Relaxed structures from a DFT study of these cases:
- H2 adsorbed on a full inhibitor layer of (dimethylamino)trimethylsilane (bound by SiMe3(NMe2) → SiC5H14N* + ½ H2; 1.8 per nm²) on bare Pt(111)
- the reaction C5H14NSi* + H2 → SiMe3(NMe2) + H* at a full inhibitor layer of (dimethylamino)trimethylsilane (bound by SiMe3(NMe2) → SiC5H14N* + ½ H2; 1.8 per nm²) on bare Pt(111)

They can include metastable forms and reference structures, such as a clean host or a free molecule. Learned potentials proposed many of the starting structures, and made any amorphous part.

A slab (C15H42N3Pt100Si3), relaxed in r2SCAN+rVV10 with the first 50 atoms held:
163
Lattice="13.878 0 0 -6.939 12.0187 0 0 0 27.5" pbc="T T F"
Pt 0 1.602 6
Pt 2.776 1.602 6
Pt 5.551 1.602 6
Pt 8.327 1.602 6
Pt 11.102 1.602 6
Pt -1.388 4.006 6
Pt 1.388 4.006 6
Pt 4.163 4.006 6
Pt 6.939 4.006 6
Pt 9.715 4.006 6
Pt -2.776 6.41 6
Pt 0 6.41 6
Pt 2.776 6.41 6
Pt 5.551 6.41 6
Pt 8.327 6.41 6
Pt -4.163 8.814 6
Pt -1.388 8.814 6
Pt 1.388 8.814 6
Pt 4.163 8.814 6
Pt 6.939 8.814 6
Pt -5.551 11.217 6
Pt -2.776 11.217 6
Pt 0 11.217 6
Pt 2.776 11.217 6
Pt 5.551 11.217 6
Pt 1.388 0.801 8.266
Pt 4.163 0.801 8.266
Pt 6.939 0.801 8.266
Pt 9.715 0.801 8.266
Pt 12.49 0.801 8.266
Pt 0 3.205 8.266
Pt 2.776 3.205 8.266
Pt 5.551 3.205 8.266
Pt 8.327 3.205 8.266
Pt 11.102 3.205 8.266
Pt -1.388 5.609 8.266
Pt 1.388 5.609 8.266
Pt 4.163 5.609 8.266
Pt 6.939 5.609 8.266
Pt 9.715 5.609 8.266
Pt -2.776 8.012 8.266
Pt 0 8.012 8.266
Pt 2.776 8.012 8.266
Pt 5.551 8.012 8.266
Pt 8.327 8.012 8.266
Pt -4.163 10.416 8.266
Pt -1.388 10.416 8.266
Pt 1.388 10.416 8.266
Pt 4.163 10.416 8.266
Pt 6.939 10.416 8.266
Pt 0.014 0.025 10.516
Pt 2.789 0.004 10.486
Pt -1.376 2.385 10.528
Pt 4.168 2.389 10.49
Pt 6.96 2.4 10.482
Pt 9.72 2.398 10.479
Pt -2.754 4.806 10.485
Pt 0.025 4.79 10.548
Pt 2.751 4.779 10.544
Pt 5.545 4.799 10.486
Pt 8.341 4.841 10.537
Pt -1.384 7.205 10.475
Pt 1.399 7.222 10.484
Pt 4.171 7.206 10.478
Pt -5.532 9.613 10.534
Pt -2.797 9.588 10.516
Pt 0.005 9.628 10.542
Pt 2.791 9.632 10.531
Pt 5.575 9.613 10.485
Pt -1.347 11.995 10.54
Pt 4.145 12.005 10.522
Pt 1.369 2.415 10.602
Pt 6.962 7.198 10.551
Pt 9.691 7.216 10.598
Pt 1.392 11.982 10.601
Pt 0.013 6.429 12.748
Pt -1.38 8.798 12.744
Pt -2.761 11.21 12.747
Pt 5.58 11.211 12.748
Pt 2.816 1.578 12.771
Pt 5.573 1.612 12.765
Pt 8.346 1.619 12.765
Pt 11.108 1.603 12.764
Pt -1.399 4.005 12.771
Pt 4.199 3.995 12.77
Pt 6.946 3.992 12.754
Pt 9.735 3.989 12.752
Pt -2.741 6.397 12.77
Pt 2.796 6.409 12.762
Pt 5.538 6.397 12.766
Pt 1.431 8.782 12.768
Pt 4.187 8.788 12.767
Pt 6.933 8.825 12.77
Pt -5.539 11.218 12.771
Pt -0.005 1.586 12.969
Pt 1.409 3.989 12.998
Pt 8.331 6.404 12.997
Pt -4.145 8.827 12.971
Pt 0.045 11.214 12.996
Pt 2.833 11.205 12.973
C -0.206 1.544 15.017
C -4.064 8.896 15.025
C 3.001 11.12 15.021
H 3.393 1.664 15.113
H 7.925 2.119 15.105
H 0.348 5.961 15.149
H 6.158 8.649 15.099
H -0.99 9.248 15.135
N 1.377 4.112 15.206
H 9.426 4.496 15.166
N 8.313 6.296 15.202
N -0.006 11.119 15.205
H -0.213 0.493 15.335
H 12.688 1.961 15.265
H 7.028 4.622 15.313
H 2.729 5.731 15.323
H 6.199 6.185 15.341
H -3.089 8.5 15.329
H -4.096 9.95 15.333
H 3.173 10.072 15.296
H -2.095 11.397 15.313
H 3.899 11.679 15.315
H 5.785 0.873 15.377
H 3.493 4.137 15.365
H -0.696 4.545 15.356
H 10.401 5.957 15.384
H 0.761 9.145 15.365
C 0.261 4.986 15.645
C -0.134 9.708 15.643
C 2.634 4.712 15.713
C 9.461 5.474 15.66
C 7.077 5.645 15.699
C -1.186 11.855 15.714
Si 1.136 2.436 15.916
Si 8.467 7.986 15.9
Si 1.54 11.812 15.912
C 2.777 1.562 16.015
C 8.355 1.65 15.999
C 6.795 8.803 15.979
H 9.365 2.057 16.114
H 6.939 9.883 16.075
H 2.589 0.493 16.153
H 0.301 5.128 16.731
H 9.41 5.331 16.746
H -0.289 9.664 16.727
H 2.619 4.745 16.812
H 7.084 5.618 16.797
H -1.215 11.815 16.812
H 3.358 1.922 16.871
H 7.762 1.956 16.867
H 6.245 8.453 16.859
C 0.579 2.673 17.698
C 9.006 7.784 17.694
C 1.626 11.232 17.7
H -0.437 3.065 17.778
H -3.845 7.428 17.794
H 1.831 10.164 17.792
H 0.588 1.69 18.178
H -4.924 8.771 18.165
H 2.453 11.765 18.178
H 1.243 3.319 18.278
H 8.354 7.122 18.27
H 0.724 11.461 18.274

A slab (C15H44N3Pt100Si3), relaxed in r2SCAN+rVV10 with the first 50 atoms held:
165
Lattice="13.878 0 0 -6.939 12.0187 0 0 0 27.5" pbc="T T F"
Pt 0 1.602 6
Pt 2.776 1.602 6
Pt 5.551 1.602 6
Pt 8.327 1.602 6
Pt 11.102 1.602 6
Pt -1.388 4.006 6
Pt 1.388 4.006 6
Pt 4.163 4.006 6
Pt 6.939 4.006 6
Pt 9.715 4.006 6
Pt -2.776 6.41 6
Pt 0 6.41 6
Pt 2.776 6.41 6
Pt 5.551 6.41 6
Pt 8.327 6.41 6
Pt -4.163 8.814 6
Pt -1.388 8.814 6
Pt 1.388 8.814 6
Pt 4.163 8.814 6
Pt 6.939 8.814 6
Pt -5.551 11.217 6
Pt -2.776 11.217 6
Pt 0 11.217 6
Pt 2.776 11.217 6
Pt 5.551 11.217 6
Pt 1.388 0.801 8.266
Pt 4.163 0.801 8.266
Pt 6.939 0.801 8.266
Pt 9.715 0.801 8.266
Pt 12.49 0.801 8.266
Pt 0 3.205 8.266
Pt 2.776 3.205 8.266
Pt 5.551 3.205 8.266
Pt 8.327 3.205 8.266
Pt 11.102 3.205 8.266
Pt -1.388 5.609 8.266
Pt 1.388 5.609 8.266
Pt 4.163 5.609 8.266
Pt 6.939 5.609 8.266
Pt 9.715 5.609 8.266
Pt -2.776 8.012 8.266
Pt 0 8.012 8.266
Pt 2.776 8.012 8.266
Pt 5.551 8.012 8.266
Pt 8.327 8.012 8.266
Pt -4.163 10.416 8.266
Pt -1.388 10.416 8.266
Pt 1.388 10.416 8.266
Pt 4.163 10.416 8.266
Pt 6.939 10.416 8.266
Pt 0.013 0.024 10.515
Pt 2.788 0.002 10.484
Pt -1.373 2.383 10.534
Pt 4.17 2.387 10.489
Pt 6.961 2.397 10.482
Pt 9.721 2.397 10.482
Pt -2.753 4.802 10.489
Pt 2.752 4.779 10.541
Pt 5.547 4.798 10.484
Pt 8.342 4.839 10.539
Pt -1.387 7.2 10.476
Pt 1.396 7.221 10.483
Pt 4.169 7.208 10.477
Pt 6.96 7.198 10.546
Pt -5.533 9.61 10.533
Pt -2.798 9.584 10.515
Pt 0.003 9.625 10.541
Pt 2.788 9.634 10.533
Pt 5.573 9.613 10.485
Pt -1.348 11.992 10.54
Pt 4.144 12.006 10.523
Pt 1.371 2.415 10.601
Pt 0.025 4.786 10.551
Pt 9.691 7.212 10.601
Pt 1.39 11.981 10.602
Pt 0.01 6.422 12.749
Pt -1.384 8.789 12.742
Pt -2.762 11.202 12.744
Pt 5.577 11.211 12.749
Pt 2.819 1.572 12.768
Pt 5.575 1.606 12.765
Pt 8.347 1.616 12.768
Pt 11.113 1.604 12.771
Pt -1.397 4 12.784
Pt 4.201 3.991 12.764
Pt 6.947 3.987 12.754
Pt 9.735 3.987 12.758
Pt -2.746 6.389 12.777
Pt 2.794 6.408 12.758
Pt 5.532 6.396 12.758
Pt 1.43 8.779 12.766
Pt 4.183 8.791 12.769
Pt 6.928 8.824 12.767
Pt -5.539 11.212 12.766
Pt 0.005 1.582 12.97
Pt 1.416 3.985 12.998
Pt 8.318 6.405 12.995
Pt -4.149 8.821 12.971
Pt 0.04 11.203 12.996
Pt 2.829 11.21 12.976
C -0.122 1.494 15.021
C -4.071 8.894 15.025
C 2.985 11.169 15.026
H 3.445 1.666 15.098
H 7.78 2.095 15.112
H 6.144 8.704 15.105
H -0.949 9.174 15.127
N 1.416 4.114 15.202
H 9.295 4.485 15.176
H 0.403 5.97 15.162
N 8.253 6.318 15.199
N -0.021 11.074 15.202
H -0.05 0.438 15.317
H 12.757 1.838 15.306
H 3.534 4.139 15.348
H 6.921 4.68 15.298
H 2.768 5.734 15.307
H 6.134 6.266 15.325
H -3.1 8.489 15.332
H 0.805 9.123 15.349
H -4.096 9.948 15.33
H 3.193 10.132 15.316
H -2.117 11.286 15.305
H 3.863 11.762 15.315
H 5.717 0.79 15.384
H -0.653 4.563 15.357
H 10.328 5.906 15.395
C 0.307 4.992 15.649
C -0.105 9.658 15.633
C 2.676 4.715 15.699
C 9.367 5.461 15.667
C 6.996 5.701 15.686
C -1.224 11.769 15.712
H 11.247 3.356 15.848
Si 1.193 2.435 15.913
Si 8.444 8.004 15.898
Si 1.499 11.815 15.913
C 2.849 1.591 16.017
C 8.222 1.644 16.009
C 6.789 8.856 15.979
H 9.203 2.104 16.148
H 6.954 9.935 16.06
H 2.68 0.525 16.199
H 11.284 3.377 16.593
H 0.348 5.124 16.736
H -0.253 9.605 16.718
H 3.443 1.991 16.845
H 2.666 4.749 16.797
H 9.307 5.321 16.752
H 6.996 5.672 16.784
H -1.256 11.721 16.81
H 7.595 1.906 16.868
H 6.239 8.529 16.867
C 0.636 2.673 17.695
C 8.979 7.786 17.691
C 1.609 11.229 17.699
H -0.376 3.071 17.777
H -3.881 7.404 17.789
H 1.87 10.173 17.784
H 0.639 1.689 18.174
H -4.926 8.772 18.165
H 2.408 11.802 18.182
H 1.306 3.313 18.275
H 8.312 7.138 18.266
H 0.697 11.408 18.273

A slab (C15H44N3Pt100Si3), relaxed in r2SCAN+rVV10 with the first 50 atoms held:
165
Lattice="13.878 0 0 -6.939 12.0187 0 0 0 27.5" pbc="T T F"
Pt 0 1.602 6
Pt 2.776 1.602 6
Pt 5.551 1.602 6
Pt 8.327 1.602 6
Pt 11.102 1.602 6
Pt -1.388 4.006 6
Pt 1.388 4.006 6
Pt 4.163 4.006 6
Pt 6.939 4.006 6
Pt 9.715 4.006 6
Pt -2.776 6.41 6
Pt 0 6.41 6
Pt 2.776 6.41 6
Pt 5.551 6.41 6
Pt 8.327 6.41 6
Pt -4.163 8.814 6
Pt -1.388 8.814 6
Pt 1.388 8.814 6
Pt 4.163 8.814 6
Pt 6.939 8.814 6
Pt -5.551 11.217 6
Pt -2.776 11.217 6
Pt 0 11.217 6
Pt 2.776 11.217 6
Pt 5.551 11.217 6
Pt 1.388 0.801 8.266
Pt 4.163 0.801 8.266
Pt 6.939 0.801 8.266
Pt 9.715 0.801 8.266
Pt 12.49 0.801 8.266
Pt 0 3.205 8.266
Pt 2.776 3.205 8.266
Pt 5.551 3.205 8.266
Pt 8.327 3.205 8.266
Pt 11.102 3.205 8.266
Pt -1.388 5.609 8.266
Pt 1.388 5.609 8.266
Pt 4.163 5.609 8.266
Pt 6.939 5.609 8.266
Pt 9.715 5.609 8.266
Pt -2.776 8.012 8.266
Pt 0 8.012 8.266
Pt 2.776 8.012 8.266
Pt 5.551 8.012 8.266
Pt 8.327 8.012 8.266
Pt -4.163 10.416 8.266
Pt -1.388 10.416 8.266
Pt 1.388 10.416 8.266
Pt 4.163 10.416 8.266
Pt 6.939 10.416 8.266
Pt 0.014 0.025 10.517
Pt 2.79 0.006 10.487
Pt -1.375 2.385 10.529
Pt 4.169 2.391 10.49
Pt 6.961 2.4 10.482
Pt 9.722 2.398 10.48
Pt -2.754 4.807 10.485
Pt 0.025 4.79 10.548
Pt 2.751 4.78 10.546
Pt 5.545 4.799 10.487
Pt 8.34 4.84 10.537
Pt -1.385 7.205 10.475
Pt 1.4 7.222 10.484
Pt 4.172 7.206 10.478
Pt -5.532 9.614 10.534
Pt -2.796 9.588 10.516
Pt 0.006 9.628 10.539
Pt 2.791 9.632 10.53
Pt 5.575 9.615 10.484
Pt -1.346 11.995 10.541
Pt 4.145 12.006 10.523
Pt 1.369 2.415 10.602
Pt 6.96 7.198 10.551
Pt 9.689 7.217 10.599
Pt 1.392 11.982 10.601
Pt 0.013 6.431 12.748
Pt -1.381 8.8 12.742
Pt -2.762 11.212 12.748
Pt 5.58 11.212 12.749
Pt 2.816 1.582 12.771
Pt 5.572 1.615 12.766
Pt 8.347 1.621 12.765
Pt 11.108 1.603 12.766
Pt -1.399 4.006 12.772
Pt 4.2 3.997 12.772
Pt 6.949 3.993 12.756
Pt 9.737 3.99 12.752
Pt -2.74 6.399 12.771
Pt 2.799 6.413 12.763
Pt 5.54 6.398 12.766
Pt 1.431 8.784 12.765
Pt 4.189 8.789 12.766
Pt 6.935 8.826 12.769
Pt -5.539 11.221 12.771
Pt -0.003 1.59 12.97
Pt 1.412 3.997 12.999
Pt 8.334 6.406 12.996
Pt -4.145 8.83 12.97
Pt 0.042 11.216 12.994
Pt 2.831 11.206 12.971
C -0.189 1.541 15.019
C -4.068 8.899 15.024
C 2.995 11.114 15.019
H 3.418 1.7 15.113
H 7.87 2.102 15.113
H 6.137 8.603 15.107
H -0.994 9.24 15.127
N 1.378 4.12 15.205
H 9.426 4.496 15.169
H 0.34 5.964 15.153
N 8.314 6.295 15.201
N -0.012 11.111 15.201
H -0.177 0.487 15.33
H 12.699 1.942 15.274
H 7.032 4.619 15.311
H 2.721 5.746 15.323
H 6.2 6.181 15.346
H -3.093 8.504 15.331
H -4.103 9.953 15.333
H 3.168 10.066 15.292
H -2.1 11.385 15.31
H 3.893 11.672 15.313
H 5.778 0.862 15.38
H 3.492 4.155 15.369
H -0.699 4.544 15.35
H 10.404 5.956 15.378
H 0.757 9.137 15.353
C 0.256 4.987 15.644
C -0.138 9.698 15.635
C 2.63 4.728 15.714
C 9.464 5.476 15.659
C 7.081 5.642 15.699
C -1.192 11.843 15.713
Si 1.149 2.443 15.915
Si 8.462 7.987 15.897
Si 1.534 11.804 15.91
C 2.796 1.58 16.01
C 8.342 1.643 15.991
C 6.787 8.801 15.966
H 6.924 9.886 16.009
H 2.617 0.507 16.131
H 9.352 2.059 16.059
H 0.292 5.124 16.731
H 9.416 5.337 16.745
H -0.29 9.65 16.719
H 2.612 4.76 16.812
H 7.092 5.611 16.797
H -1.221 11.798 16.81
H 3.368 1.932 16.874
H 7.783 1.949 16.881
H 6.256 8.49 16.872
H 12.341 0.004 17.409
C 0.606 2.681 17.702
C 8.998 7.791 17.692
C 1.61 11.225 17.699
H -0.412 3.061 17.794
H -3.853 7.437 17.795
H 1.828 10.16 17.792
H 5.415 11.527 17.963
H 0.634 1.701 18.187
H -4.935 8.779 18.159
H 2.425 11.769 18.186
H 1.27 3.338 18.27
H 8.347 7.129 18.269
H 0.699 11.441 18.263

A slab (C15H42N3Pt100Si3), relaxed in r2SCAN+rVV10 with the first 50 atoms held:
163
Lattice="13.878 0 0 -6.939 12.0187 0 0 0 27.5" pbc="T T F"
Pt 0 1.602 6
Pt 2.776 1.602 6
Pt 5.551 1.602 6
Pt 8.327 1.602 6
Pt 11.102 1.602 6
Pt -1.388 4.006 6
Pt 1.388 4.006 6
Pt 4.163 4.006 6
Pt 6.939 4.006 6
Pt 9.715 4.006 6
Pt -2.776 6.41 6
Pt 0 6.41 6
Pt 2.776 6.41 6
Pt 5.551 6.41 6
Pt 8.327 6.41 6
Pt -4.163 8.814 6
Pt -1.388 8.814 6
Pt 1.388 8.814 6
Pt 4.163 8.814 6
Pt 6.939 8.814 6
Pt -5.551 11.217 6
Pt -2.776 11.217 6
Pt 0 11.217 6
Pt 2.776 11.217 6
Pt 5.551 11.217 6
Pt 1.388 0.801 8.266
Pt 4.163 0.801 8.266
Pt 6.939 0.801 8.266
Pt 9.715 0.801 8.266
Pt 12.49 0.801 8.266
Pt 0 3.205 8.266
Pt 2.776 3.205 8.266
Pt 5.551 3.205 8.266
Pt 8.327 3.205 8.266
Pt 11.102 3.205 8.266
Pt -1.388 5.609 8.266
Pt 1.388 5.609 8.266
Pt 4.163 5.609 8.266
Pt 6.939 5.609 8.266
Pt 9.715 5.609 8.266
Pt -2.776 8.012 8.266
Pt 0 8.012 8.266
Pt 2.776 8.012 8.266
Pt 5.551 8.012 8.266
Pt 8.327 8.012 8.266
Pt -4.163 10.416 8.266
Pt -1.388 10.416 8.266
Pt 1.388 10.416 8.266
Pt 4.163 10.416 8.266
Pt 6.939 10.416 8.266
Pt 0.016 0.025 10.516
Pt 2.79 0.005 10.487
Pt -1.374 2.384 10.528
Pt 4.17 2.39 10.49
Pt 6.962 2.4 10.482
Pt 9.722 2.397 10.479
Pt -2.754 4.807 10.485
Pt 0.025 4.791 10.545
Pt 2.752 4.778 10.545
Pt 5.546 4.799 10.486
Pt 8.341 4.84 10.538
Pt -1.384 7.206 10.475
Pt 1.401 7.222 10.484
Pt 4.173 7.205 10.479
Pt -5.531 9.613 10.535
Pt -2.796 9.588 10.516
Pt 0.006 9.629 10.541
Pt 2.792 9.633 10.531
Pt 5.576 9.613 10.484
Pt -1.347 11.995 10.54
Pt 4.146 12.005 10.522
Pt 1.37 2.416 10.604
Pt 6.962 7.198 10.551
Pt 9.69 7.216 10.6
Pt 1.392 11.982 10.603
Pt 0.016 6.43 12.745
Pt -1.376 8.8 12.742
Pt -2.757 11.21 12.748
Pt 5.583 11.21 12.748
Pt 2.82 1.577 12.772
Pt 5.575 1.613 12.766
Pt 8.35 1.62 12.766
Pt 11.112 1.603 12.765
Pt -1.396 4.005 12.768
Pt 4.201 3.995 12.772
Pt 6.949 3.992 12.756
Pt 9.74 3.989 12.752
Pt -2.738 6.398 12.77
Pt 2.8 6.41 12.761
Pt 5.541 6.396 12.766
Pt 1.435 8.783 12.767
Pt 4.191 8.789 12.767
Pt 6.937 8.824 12.77
Pt -5.536 11.217 12.771
Pt 0 1.585 12.97
Pt 1.412 3.99 12.998
Pt 8.336 6.403 12.999
Pt -4.141 8.827 12.972
Pt 0.05 11.215 12.996
Pt 2.837 11.206 12.974
C -0.195 1.54 15.018
C -4.051 8.887 15.026
C 3.002 11.125 15.023
H 3.398 1.688 15.114
H 7.918 2.12 15.108
H 0.316 5.962 15.143
H 6.168 8.647 15.107
H -0.985 9.243 15.134
N 1.363 4.123 15.204
H 9.409 4.482 15.173
N 8.314 6.292 15.205
N -0.005 11.116 15.205
H -0.19 0.489 15.335
H 12.694 1.946 15.266
H -0.716 4.536 15.336
H 7.018 4.626 15.315
H 2.693 5.759 15.318
H 6.199 6.195 15.344
H -3.077 8.482 15.324
H -4.076 9.939 15.34
H 3.177 10.079 15.3
H -2.094 11.389 15.308
H 3.899 11.687 15.316
H 5.783 0.867 15.379
H 3.478 4.175 15.373
H 10.399 5.934 15.383
H 0.766 9.144 15.362
C 0.235 4.985 15.635
C -0.13 9.704 15.641
C 2.61 4.742 15.714
C 9.455 5.461 15.664
C 7.074 5.649 15.701
C -1.187 11.848 15.713
Si 1.137 2.447 15.918
Si 8.477 7.981 15.902
Si 1.539 11.813 15.913
C 2.789 1.595 16.023
C 8.346 1.651 16.003
C 6.809 8.807 15.982
H 9.353 2.062 16.125
H 6.958 9.888 16.066
H 2.62 0.525 16.183
H 0.264 5.125 16.722
H -0.283 9.659 16.726
H 2.59 4.78 16.812
H 9.408 5.322 16.75
H 7.08 5.621 16.8
H -1.219 11.804 16.811
H 3.37 1.979 16.867
H 7.746 1.951 16.868
H 6.264 8.468 16.869
C 0.569 2.683 17.697
C 9.017 7.777 17.695
C 1.625 11.232 17.701
H -0.446 3.077 17.772
H -3.834 7.42 17.794
H 1.827 10.164 17.792
H 0.573 1.699 18.175
H -4.912 8.763 18.167
H 2.455 11.763 18.178
H 1.233 3.325 18.282
H 8.365 7.115 18.271
H 0.725 11.464 18.276

A slab (C10H29N2Pt100Si2), relaxed in r2SCAN+rVV10 with the first 50 atoms held:
143
Lattice="13.878 0 0 -6.939 12.0187 0 0 0 27.5" pbc="T T F"
Pt 0 1.602 6
Pt 2.776 1.602 6
Pt 5.551 1.602 6
Pt 8.327 1.602 6
Pt 11.102 1.602 6
Pt -1.388 4.006 6
Pt 1.388 4.006 6
Pt 4.163 4.006 6
Pt 6.939 4.006 6
Pt 9.715 4.006 6
Pt -2.776 6.41 6
Pt 0 6.41 6
Pt 2.776 6.41 6
Pt 5.551 6.41 6
Pt 8.327 6.41 6
Pt -4.163 8.814 6
Pt -1.388 8.814 6
Pt 1.388 8.814 6
Pt 4.163 8.814 6
Pt 6.939 8.814 6
Pt -5.551 11.217 6
Pt -2.776 11.217 6
Pt 0 11.217 6
Pt 2.776 11.217 6
Pt 5.551 11.217 6
Pt 1.388 0.801 8.266
Pt 4.163 0.801 8.266
Pt 6.939 0.801 8.266
Pt 9.715 0.801 8.266
Pt 12.49 0.801 8.266
Pt 0 3.205 8.266
Pt 2.776 3.205 8.266
Pt 5.551 3.205 8.266
Pt 8.327 3.205 8.266
Pt 11.102 3.205 8.266
Pt -1.388 5.609 8.266
Pt 1.388 5.609 8.266
Pt 4.163 5.609 8.266
Pt 6.939 5.609 8.266
Pt 9.715 5.609 8.266
Pt -2.776 8.012 8.266
Pt 0 8.012 8.266
Pt 2.776 8.012 8.266
Pt 5.551 8.012 8.266
Pt 8.327 8.012 8.266
Pt -4.163 10.416 8.266
Pt -1.388 10.416 8.266
Pt 1.388 10.416 8.266
Pt 4.163 10.416 8.266
Pt 6.939 10.416 8.266
Pt 2.788 0.005 10.493
Pt 1.385 2.399 10.504
Pt 4.173 2.398 10.495
Pt 6.963 2.392 10.487
Pt 9.725 2.388 10.515
Pt 12.476 2.381 10.518
Pt -2.762 4.808 10.497
Pt 0.007 4.797 10.501
Pt 2.774 4.806 10.503
Pt 5.547 4.8 10.494
Pt 8.341 4.831 10.535
Pt -1.382 7.207 10.485
Pt 1.398 7.223 10.49
Pt 4.167 7.218 10.488
Pt -5.532 9.608 10.54
Pt -2.794 9.594 10.521
Pt 0.004 9.631 10.542
Pt 2.788 9.646 10.527
Pt 5.565 9.62 10.489
Pt -6.938 12.017 10.495
Pt -1.351 11.997 10.544
Pt 11.075 0.008 10.562
Pt 6.959 7.195 10.552
Pt 9.693 7.217 10.599
Pt 1.387 11.986 10.614
Pt 9.734 3.999 12.748
Pt -1.381 8.792 12.742
Pt 0.03 1.615 12.787
Pt 2.79 1.608 12.787
Pt 5.544 1.625 12.766
Pt 8.335 1.628 12.777
Pt -1.349 4.007 12.779
Pt 1.406 4.003 12.799
Pt 4.16 4.005 12.79
Pt 6.928 3.997 12.754
Pt -2.736 6.396 12.767
Pt 0.024 6.402 12.775
Pt 2.782 6.392 12.787
Pt 5.528 6.402 12.764
Pt 1.422 8.777 12.759
Pt 4.175 8.793 12.766
Pt 6.926 8.835 12.765
Pt -5.549 11.242 12.778
Pt -2.78 11.226 12.752
Pt 5.576 11.229 12.77
Pt 11.136 1.619 12.909
Pt 8.326 6.412 12.994
Pt -4.153 8.838 12.97
Pt 0.027 11.223 13
Pt 2.822 11.202 12.993
H 11.229 1.766 14.445
C -4.087 8.904 15.024
C 2.929 11.026 15.039
H 7.994 2.095 15.1
H 6.122 8.593 15.087
H -1.083 9.267 15.102
H 9.438 4.499 15.162
N 8.312 6.293 15.186
N -0.065 11.12 15.193
H 7.041 4.604 15.297
H 6.196 6.16 15.337
H -3.113 8.51 15.333
H -4.129 9.956 15.334
H 3.022 9.96 15.278
H -2.152 11.438 15.296
H 5.756 0.897 15.366
H 10.406 5.968 15.367
H 0.66 9.129 15.364
H 3.856 11.51 15.371
C 9.468 5.482 15.646
C -0.227 9.71 15.625
C 7.082 5.628 15.684
C -1.234 11.879 15.699
Si 8.444 7.984 15.894
Si 1.491 11.77 15.928
C 8.342 1.608 16.02
C 6.765 8.787 15.954
H 6.896 9.872 16.013
H 9.346 1.992 16.223
H 9.421 5.347 16.732
H -0.403 9.665 16.705
H 7.685 1.918 16.838
H 7.095 5.595 16.782
H 6.226 8.459 16.848
H -1.265 11.837 16.795
C 8.978 7.785 17.686
C 1.545 11.176 17.71
H -3.87 7.439 17.79
H 1.733 10.105 17.795
H -4.964 8.771 18.157
H 2.372 11.693 18.204
H 8.33 7.117 18.259
H 0.639 11.413 18.273

A slab (C10H29N2Pt100Si2), relaxed in r2SCAN+rVV10 with the first 50 atoms held:
143
Lattice="13.878 0 0 -6.939 12.0187 0 0 0 27.5" pbc="T T F"
Pt 0 1.602 6
Pt 2.776 1.602 6
Pt 5.551 1.602 6
Pt 8.327 1.602 6
Pt 11.102 1.602 6
Pt -1.388 4.006 6
Pt 1.388 4.006 6
Pt 4.163 4.006 6
Pt 6.939 4.006 6
Pt 9.715 4.006 6
Pt -2.776 6.41 6
Pt 0 6.41 6
Pt 2.776 6.41 6
Pt 5.551 6.41 6
Pt 8.327 6.41 6
Pt -4.163 8.814 6
Pt -1.388 8.814 6
Pt 1.388 8.814 6
Pt 4.163 8.814 6
Pt 6.939 8.814 6
Pt -5.551 11.217 6
Pt -2.776 11.217 6
Pt 0 11.217 6
Pt 2.776 11.217 6
Pt 5.551 11.217 6
Pt 1.388 0.801 8.266
Pt 4.163 0.801 8.266
Pt 6.939 0.801 8.266
Pt 9.715 0.801 8.266
Pt 12.49 0.801 8.266
Pt 0 3.205 8.266
Pt 2.776 3.205 8.266
Pt 5.551 3.205 8.266
Pt 8.327 3.205 8.266
Pt 11.102 3.205 8.266
Pt -1.388 5.609 8.266
Pt 1.388 5.609 8.266
Pt 4.163 5.609 8.266
Pt 6.939 5.609 8.266
Pt 9.715 5.609 8.266
Pt -2.776 8.012 8.266
Pt 0 8.012 8.266
Pt 2.776 8.012 8.266
Pt 5.551 8.012 8.266
Pt 8.327 8.012 8.266
Pt -4.163 10.416 8.266
Pt -1.388 10.416 8.266
Pt 1.388 10.416 8.266
Pt 4.163 10.416 8.266
Pt 6.939 10.416 8.266
Pt 0.008 -0.001 10.508
Pt 2.788 0.002 10.509
Pt -1.377 2.384 10.508
Pt 1.393 2.395 10.524
Pt 4.163 2.388 10.506
Pt 6.955 2.395 10.485
Pt 9.721 2.398 10.485
Pt -2.756 4.806 10.493
Pt 0.014 4.799 10.502
Pt 2.776 4.803 10.503
Pt 5.548 4.797 10.493
Pt 8.342 4.837 10.539
Pt -1.382 7.205 10.485
Pt 1.396 7.224 10.492
Pt 4.17 7.212 10.487
Pt -5.528 9.619 10.548
Pt -2.79 9.593 10.521
Pt 0.005 9.63 10.545
Pt 2.784 9.634 10.532
Pt 5.569 9.61 10.488
Pt -1.349 11.996 10.54
Pt 4.14 12.005 10.526
Pt 6.966 7.199 10.551
Pt 9.696 7.219 10.599
Pt 1.388 11.986 10.605
Pt -1.369 8.784 12.748
Pt -2.745 11.208 12.75
Pt -0.018 1.633 12.838
Pt 2.832 1.623 12.835
Pt 5.564 1.623 12.767
Pt 8.352 1.627 12.765
Pt 11.127 1.606 12.78
Pt -1.36 4.005 12.789
Pt 1.405 4.021 12.792
Pt 4.17 4.008 12.788
Pt 6.941 3.995 12.753
Pt 9.75 3.988 12.752
Pt -2.734 6.39 12.768
Pt 0.023 6.402 12.78
Pt 2.788 6.394 12.784
Pt 5.537 6.398 12.761
Pt 1.427 8.774 12.77
Pt 4.178 8.787 12.769
Pt 6.927 8.828 12.766
Pt -5.543 11.195 12.816
Pt 5.56 11.22 12.761
Pt 8.335 6.402 12.997
Pt -4.138 8.825 12.972
Pt 0.047 11.222 13.002
Pt 2.825 11.209 12.978
H 1.399 0.817 13.691
C -4.049 8.88 15.026
C 2.98 11.101 15.026
H 7.944 2.124 15.09
H 6.161 8.627 15.084
H -1.032 9.28 15.133
H 9.428 4.487 15.158
N 8.317 6.29 15.189
N -0.026 11.141 15.197
H 7.027 4.617 15.3
H 6.2 6.182 15.336
H -3.08 8.466 15.324
H -4.067 9.931 15.343
H 3.129 10.048 15.292
H -2.115 11.443 15.309
H 3.887 11.64 15.326
H 5.782 0.91 15.366
H 10.407 5.946 15.378
H 0.717 9.156 15.372
C 9.464 5.467 15.649
C -0.172 9.732 15.64
C 7.08 5.64 15.686
C -1.199 11.893 15.704
Si 8.47 7.98 15.898
Si 1.527 11.816 15.915
C 8.368 1.655 15.987
C 6.802 8.804 15.956
H 6.947 9.886 16.025
H 9.383 2.048 16.101
H 9.41 5.325 16.734
H -0.332 9.694 16.723
H 7.09 5.61 16.783
H 6.253 8.475 16.845
H -1.223 11.856 16.801
H 7.777 1.975 16.85
C 9 7.773 17.69
C 1.6 11.237 17.701
H -3.854 7.41 17.795
H 1.788 10.167 17.795
H -4.926 8.76 18.159
H 2.436 11.759 18.178
H 8.34 7.117 18.263
H 0.703 11.483 18.273
